Relaxed crystal structures

PtHf2S5 (P63/mmc), relaxed in r2SCAN+rVV10:
{"group": "P6_3/mmc", "cell": {"a": 3.737, "c": 30.782}, "sites": [["Pt", "2c", "1/3", "2/3", 0.25], ["Hf", "4e", 0, 0, 0.094], ["S", "2d", "1/3", "2/3", 0.75], ["S", "4f", "1/3", "2/3", 0.1392], ["S", "4f", "1/3", "2/3", 0.549]]}

PtHf2S5 (P-1), relaxed in r2SCAN+rVV10:
{"group": "P-1", "cell": {"a": 3.699, "b": 6.866, "c": 14.283, "alpha": 96.91, "beta": 82.35, "gamma": 105.43}, "sites": [["Pt", "1a", 0, 0, 0], ["Pt", "1e", 0.5, 0.5, 0], ["Hf", "2i", 0.2175, 0.6003, 0.2045], ["Hf", "2i", 0.7412, 0.8744, 0.4012], ["S", "2i", 0.1349, 0.2761, 0.1118], ["S", "2i", 0.8282, 0.7504, 0.1034], ["S", "2i", 0.339, -0.0351, 0.29], ["S", "2i", 0.6147, 0.5167, 0.3152], ["S", "2i", 0.8687, 0.2261, 0.4864]]}

PtHf2S5 (P-3m1), relaxed in r2SCAN+rVV10:
{"group": "P-3m1", "cell": {"a": 3.624, "c": 29.975}, "sites": [["Pt", "2d", "1/3", "2/3", 0.0282], ["S", "2c", 0, 0, 0.0616], ["S", "2d", "2/3", "1/3", 0.1577], ["Hf", "2c", 0, 0, 0.2057], ["S", "2d", "1/3", "2/3", 0.2537], ["S", "2d", "2/3", "1/3", 0.3538], ["Hf", "2c", 0, 0, 0.4019], ["S", "2d", "1/3", "2/3", 0.4499]]}

PtHf2S5 (C2/m), relaxed in r2SCAN+rVV10:
{"group": "C2/m", "cell": {"a": 28.909, "b": 3.562, "c": 6.741, "beta": 95.08}, "sites": [["Pt", "4i", -0.0051, 0, 0.2507], ["Hf", "4i", 0.0977, 0.5, 0.2764], ["Hf", "4i", 0.1997, 0, 0.0748], ["S", "4i", 0.0538, 0, 0.0448], ["S", "4i", 0.056, 0, 0.4949], ["S", "4i", 0.1436, 0.5, -0.0548], ["S", "4i", 0.1569, 0, 0.3881], ["S", "4i", 0.2546, 0.5, 0.2286]]}

PtHf2S5 (C2/m), relaxed in r2SCAN+rVV10:
{"group": "C2/m", "cell": {"a": 146.443, "b": 3.586, "c": 6.752, "beta": 90.26}, "sites": [["Pt", "4i", 0.0001, 0, 0.2499], ["Pt", "4i", 0.0209, 0.5, -0.0106], ["Pt", "4i", 0.0209, 0.5, 0.5146], ["Pt", "4i", 0.0411, 0, 0.2544], ["Pt", "4i", 0.0419, 0, 0.7513], ["Hf", "4i", 0.0607, 0.5, 0.2432], ["Hf", "4i", 0.0811, 0, 0.0075], ["Hf", "4i", 0.1009, 0.5, 0.829], ["Hf", "4i", 0.1207, 0, 0.6477], ["Hf", "4i", 0.1406, 0.5, 0.4713], ["Hf", "4i", 0.1605, 0, 0.2945], ["Hf", "4i", 0.1804, 0.5, 0.118], ["Hf", "4i", 0.2003, 0, 0.9414], ["Hf", "4i", 0.2202, 0.5, 0.7649], ["Hf", "4i", 0.2401, 0, 0.5883], ["S", "4i", 0.0107, 0, -0.0012], ["S", "4i", 0.0107, 0, 0.5033], ["S", "4i", 0.0311, 0, -0.0057], ["S", "4i", 0.031, 0, 0.5109], ["S", "4i", 0.0525, 0, 0.02], ["S", "4i", 0.0529, 0, 0.4883], ["S", "4i", 0.0723, 0, 0.3323], ["S", "4i", 0.0917, 0.5, 0.1455], ["S", "4i", 0.1114, 0, 0.9654], ["S", "4i", 0.1312, 0.5, 0.7873], ["S", "4i", 0.1511, 0, 0.6106], ["S", "4i", 0.1709, 0.5, 0.434], ["S", "4i", 0.1908, 0, 0.2574], ["S", "4i", 0.2107, 0.5, 0.0809], ["S", "4i", 0.2306, 0, 0.9043], ["S", "4i", 0.2505, 0.5, 0.7277], ["S", "4i", 0.0701, 0.5, 0.8975], ["S", "4i", 0.0903, 0, 0.6906], ["S", "4i", 0.1102, 0.5, 0.5106], ["S", "4i", 0.1302, 0, 0.3318], ["S", "4i", 0.15, 0.5, 0.1551], ["S", "4i", 0.1699, 0, 0.9785], ["S", "4i", 0.1898, 0.5, 0.8019], ["S", "4i", 0.2097, 0, 0.6254], ["S", "4i", 0.2296, 0.5, 0.4488]]}

PtHf2S5 (P1), relaxed in r2SCAN+rVV10:
{"group": "P1", "cell": {"a": 3.588, "b": 6.239, "c": 75.915, "alpha": 90.59, "beta": 89.58, "gamma": 89.99}, "sites": [["Pt", "1a", 0.5, 0, 0], ["Pt", "1a", 0.4935, 0.0047, 0.041], ["Pt", "1a", 0.4864, 0.0098, 0.0859], ["Pt", "1a", 0.4794, 0.0142, 0.1306], ["Pt", "1a", 0.4733, 0.015, 0.1746], ["Pt", "1a", -0.0028, 0.5021, 0.0177], ["Pt", "1a", -0.01, 0.5072, 0.0632], ["Pt", "1a", -0.0171, 0.5121, 0.108], ["Pt", "1a", -0.0244, 0.515, 0.1528], ["Pt", "1a", -0.0432, 0.5134, 0.1978], ["S", "1a", 0.0003, 0.2327, -0.0024], ["S", "1a", 0.0004, 0.7672, -0.0023], ["S", "1a", -0.0065, 0.2508, 0.0409], ["S", "1a", -0.0064, 0.7585, 0.0409], ["S", "1a", -0.0137, 0.2549, 0.0856], ["S", "1a", -0.0135, 0.7646, 0.0857], ["S", "1a", -0.0204, 0.2592, 0.1304], ["S", "1a", -0.0208, 0.7689, 0.1305], ["S", "1a", -0.0224, 0.2607, 0.1749], ["S", "1a", -0.0329, 0.7696, 0.1755], ["Hf", "1a", 0.1207, 0.5824, 0.2378], ["Hf", "1a", 0.6234, 0.0829, 0.2387], ["S", "1a", 0.1148, 0.2434, 0.2185], ["S", "1a", 0.6334, 0.7526, 0.2185], ["S", "1a", 0.1149, 0.9186, 0.2573], ["S", "1a", 0.6185, 0.4211, 0.2571], ["Hf", "1a", 0.1056, 0.5935, 0.3157], ["Hf", "1a", 0.6057, 0.0936, 0.3157], ["S", "1a", 0.1085, 0.2581, 0.2965], ["S", "1a", 0.6085, 0.7581, 0.2965], ["S", "1a", 0.1026, 0.9289, 0.3348], ["S", "1a", 0.6026, 0.429, 0.3348], ["Hf", "1a", 0.0937, 0.6022, 0.3935], ["Hf", "1a", 0.5937, 0.1022, 0.3935], ["S", "1a", 0.0967, 0.2667, 0.3743], ["S", "1a", 0.5967, 0.7667, 0.3743], ["S", "1a", 0.0908, 0.9376, 0.4126], ["S", "1a", 0.5908, 0.4376, 0.4126], ["Hf", "1a", 0.0819, 0.611, 0.4712], ["Hf", "1a", 0.5819, 0.111, 0.4712], ["S", "1a", 0.0849, 0.2755, 0.4521], ["S", "1a", 0.5849, 0.7755, 0.4521], ["S", "1a", 0.079, 0.9464, 0.4904], ["S", "1a", 0.579, 0.4464, 0.4904], ["Hf", "1a", 0.0702, 0.6195, 0.549], ["Hf", "1a", 0.5702, 0.1195, 0.549], ["S", "1a", 0.0731, 0.2841, 0.5298], ["S", "1a", 0.5731, 0.7841, 0.5298], ["S", "1a", 0.0672, 0.9549, 0.5681], ["S", "1a", 0.5672, 0.4549, 0.5681], ["Hf", "1a", 0.0585, 0.6278, 0.6268], ["Hf", "1a", 0.5585, 0.1278, 0.6268], ["S", "1a", 0.0614, 0.2924, 0.6076], ["S", "1a", 0.5614, 0.7924, 0.6076], ["S", "1a", 0.0555, 0.9633, 0.6459], ["S", "1a", 0.5555, 0.4633, 0.6459], ["Hf", "1a", 0.0466, 0.6362, 0.7045], ["Hf", "1a", 0.5466, 0.1362, 0.7045], ["S", "1a", 0.0496, 0.3007, 0.6854], ["S", "1a", 0.5496, 0.8007, 0.6854], ["S", "1a", 0.0436, 0.9716, 0.7237], ["S", "1a", 0.5436, 0.4716, 0.7237], ["Hf", "1a", 0.0346, 0.6447, 0.7823], ["Hf", "1a", 0.5346, 0.1447, 0.7823], ["S", "1a", 0.0375, 0.3092, 0.7632], ["S", "1a", 0.5375, 0.8092, 0.7632], ["S", "1a", 0.0316, 0.9801, 0.8015], ["S", "1a", 0.5316, 0.4801, 0.8015], ["Hf", "1a", 0.0225, 0.6535, 0.8601], ["Hf", "1a", 0.5225, 0.1535, 0.8601], ["S", "1a", 0.0254, 0.318, 0.8409], ["S", "1a", 0.5254, 0.8181, 0.8409], ["S", "1a", 0.0195, 0.9889, 0.8793], ["S", "1a", 0.5195, 0.489, 0.8792], ["Hf", "1a", 0.0103, 0.6624, 0.9382], ["Hf", "1a", 0.5103, 0.1629, 0.9376], ["S", "1a", 0.0133, 0.3291, 0.9186], ["S", "1a", 0.5132, 0.8248, 0.9188], ["S", "1a", 0.0074, 0.9999, 0.9567], ["S", "1a", 0.5073, 0.496, 0.9573]]}

PtHf2S5 (Cmcm), relaxed in r2SCAN+rVV10:
{"group": "Cmcm", "cell": {"a": 3.559, "b": 12.273, "c": 15.925}, "sites": [["Pt", "4c", 0, 0.7139, 0.25], ["Hf", "8f", 0, 0.225, 0.0988], ["S", "8f", 0, 0.5864, 0.1371], ["S", "8f", 0, 0.1424, 0.9537], ["S", "4c", 0, 0.335, 0.25]]}

PtHf2S5 (Pm), relaxed in r2SCAN+rVV10:
{"group": "Pm", "cell": {"a": 76.146, "b": 3.595, "c": 6.259, "beta": 88.71}, "sites": [["Pt", "1b", 0.0024, 0.5, 0], ["Pt", "1a", 0.0201, 0, 0.4974], ["Pt", "1b", 0.0436, 0.5, 0.9969], ["Pt", "1a", 0.0652, 0, 0.4995], ["Pt", "1b", 0.0866, 0.5, 1.0141], ["Pt", "1a", 0.1091, 0, 0.5521], ["Pt", "1b", 0.1192, 0.5, 0.8346], ["Pt", "1a", 0.1415, 0, 0.3741], ["Pt", "1b", 0.1632, 0.5, 0.885], ["Pt", "1a", 0.1803, 0, 0.3875], ["S", "1a", 0.0002, 0, 0.2333], ["S", "1a", -0.0003, 0, 0.7673], ["S", "1a", 0.0437, 0, 0.2421], ["S", "1a", 0.0426, 0, 0.7507], ["S", "1a", 0.0896, 0, 0.2611], ["S", "1a", 0.0849, 0, 0.7714], ["S", "1b", 0.1431, 0.5, 0.6171], ["S", "1b", 0.1388, 0.5, 0.1251], ["S", "1b", 0.1846, 0.5, 0.6232], ["S", "1b", 0.1827, 0.5, 0.1543], ["Hf", "1b", 0.2431, 0.5, 1.0295], ["Hf", "1a", 0.2435, 0, 0.5305], ["S", "1b", 0.2245, 0.5, 0.3694], ["S", "1a", 0.224, 0, 0.8668], ["S", "1b", 0.2624, 0.5, 0.6932], ["S", "1a", 0.2622, 0, 0.1903], ["Hf", "1b", 0.3207, 0.5, 1.0102], ["Hf", "1a", 0.3207, 0, 0.5102], ["S", "1b", 0.3017, 0.5, 0.3482], ["S", "1a", 0.3017, 0, 0.8483], ["S", "1b", 0.3398, 0.5, 0.672], ["S", "1a", 0.3398, 0, 0.172], ["Hf", "1b", 0.3982, 0.5, 0.9904], ["Hf", "1a", 0.3982, 0, 0.4904], ["S", "1b", 0.3791, 0.5, 0.3285], ["S", "1a", 0.3791, 0, 0.8285], ["S", "1b", 0.4172, 0.5, 0.6522], ["S", "1a", 0.4172, 0, 0.1522], ["Hf", "1b", 0.4757, 0.5, 0.9704], ["Hf", "1a", 0.4757, 0, 0.4704], ["S", "1b", 0.4566, 0.5, 0.3086], ["S", "1a", 0.4566, 0, 0.8086], ["S", "1b", 0.4947, 0.5, 0.6323], ["S", "1a", 0.4947, 0, 0.1323], ["Hf", "1b", 0.5531, 0.5, 0.9504], ["Hf", "1a", 0.5531, 0, 0.4504], ["S", "1b", 0.5341, 0.5, 0.2886], ["S", "1a", 0.5341, 0, 0.7886], ["S", "1b", 0.5722, 0.5, 0.6123], ["S", "1a", 0.5722, 0, 0.1123], ["Hf", "1b", 0.6306, 0.5, 0.9304], ["Hf", "1a", 0.6306, 0, 0.4304], ["S", "1b", 0.6116, 0.5, 0.2686], ["S", "1a", 0.6116, 0, 0.7686], ["S", "1b", 0.6497, 0.5, 0.5923], ["S", "1a", 0.6497, 0, 0.0923], ["Hf", "1b", 0.7081, 0.5, 0.9104], ["Hf", "1a", 0.7081, 0, 0.4104], ["S", "1b", 0.689, 0.5, 0.2485], ["S", "1a", 0.689, 0, 0.7485], ["S", "1b", 0.7271, 0.5, 0.5722], ["S", "1a", 0.7271, 0, 0.0722], ["Hf", "1b", 0.7856, 0.5, 0.8904], ["Hf", "1a", 0.7856, 0, 0.3904], ["S", "1b", 0.7665, 0.5, 0.2285], ["S", "1a", 0.7665, 0, 0.7285], ["S", "1b", 0.8046, 0.5, 0.5522], ["S", "1a", 0.8046, 0, 0.0522], ["Hf", "1b", 0.863, 0.5, 0.8704], ["Hf", "1a", 0.863, 0, 0.3704], ["S", "1b", 0.844, 0.5, 0.2085], ["S", "1a", 0.844, 0, 0.7086], ["S", "1b", 0.8821, 0.5, 0.5322], ["S", "1a", 0.8821, 0, 0.0324], ["Hf", "1b", 0.9402, 0.5, 0.8499], ["Hf", "1a", 0.9408, 0, 0.3506], ["S", "1b", 0.9216, 0.5, 0.1906], ["S", "1a", 0.9213, 0, 0.6866], ["S", "1b", 0.9598, 0.5, 0.514], ["S", "1a", 0.9592, 0, 0.0105]]}

PtHf2S5 (P-1), relaxed in r2SCAN+rVV10:
{"group": "P-1", "cell": {"a": 3.609, "b": 6.481, "c": 31.016, "alpha": 88.86, "beta": 88.25, "gamma": 79.54}, "sites": [["Pt", "2i", 0.0016, 0.3858, 0.0459], ["Pt", "2i", 0.4935, 0.118, 0.948], ["Hf", "2i", 0.248, 0.3159, 0.7515], ["Hf", "2i", 0.2499, 0.4617, 0.5502], ["Hf", "2i", 0.25, 0.6155, 0.3494], ["Hf", "2i", 0.2534, 0.767, 0.1486], ["S", "2i", 0.1712, 0.4867, 0.8241], ["S", "2i", 0.175, 0.6347, 0.6236], ["S", "2i", 0.1754, 0.7884, 0.4227], ["S", "2i", 0.1779, 0.9366, 0.2213], ["S", "2i", 0.3355, -0.0069, 0.8801], ["S", "2i", 0.3234, 0.1368, 0.6783], ["S", "2i", 0.3248, 0.2886, 0.4768], ["S", "2i", 0.3262, 0.4375, 0.2763], ["S", "2i", 0.437, 0.8014, 0.9811], ["S", "2i", 0.432, 0.5542, 0.0784]]}

PtHf2S5 (C2/m), relaxed in r2SCAN+rVV10:
{"group": "C2/m", "cell": {"a": 107.053, "b": 3.587, "c": 7.127, "beta": 94.03}, "sites": [["Pt", "2b", 0, 0.5, 0], ["Pt", "2d", 0, 0.5, 0.5], ["Pt", "4i", 0.0283, 0, 0.2787], ["Pt", "4i", 0.0275, 0, 0.777], ["Pt", "4i", 0.0545, 0.5, 0.6461], ["Hf", "4i", 0.0608, 0.5, 0.0321], ["Hf", "4i", 0.0892, 0, 0.2634], ["Hf", "4i", 0.1142, 0.5, 0.5237], ["Hf", "4i", 0.139, 0, 0.7899], ["Hf", "4i", 0.1636, 0.5, 0.0592], ["Hf", "4i", 0.1883, 0, 0.328], ["Hf", "4i", 0.213, 0.5, 0.5968], ["Hf", "4i", 0.2377, 0, 0.8656], ["S", "4i", 0.014, 0, 0.0178], ["S", "4i", 0.0139, 0, 0.5086], ["S", "4i", 0.0417, 0, 0.5505], ["S", "4i", 0.0423, 0, 0.0342], ["S", "4i", 0.0657, 0, 0.2814], ["S", "4i", 0.0672, 0, 0.7643], ["S", "4i", 0.0906, 0.5, 0.5169], ["S", "4i", 0.1151, 0, 0.7749], ["S", "4i", 0.1398, 0.5, 0.0415], ["S", "4i", 0.1645, 0, 0.3105], ["S", "4i", 0.1892, 0.5, 0.5794], ["S", "4i", 0.2138, 0, 0.8482], ["S", "4i", 0.2385, 0.5, 0.117], ["S", "4i", 0.0856, 0.5, 0.0185], ["S", "4i", 0.1129, 0, 0.2702], ["S", "4i", 0.138, 0.5, 0.5386], ["S", "4i", 0.1628, 0, 0.8078], ["S", "4i", 0.1875, 0.5, 0.0767], ["S", "4i", 0.2121, 0, 0.3455], ["S", "4i", 0.2368, 0.5, 0.6142]]}
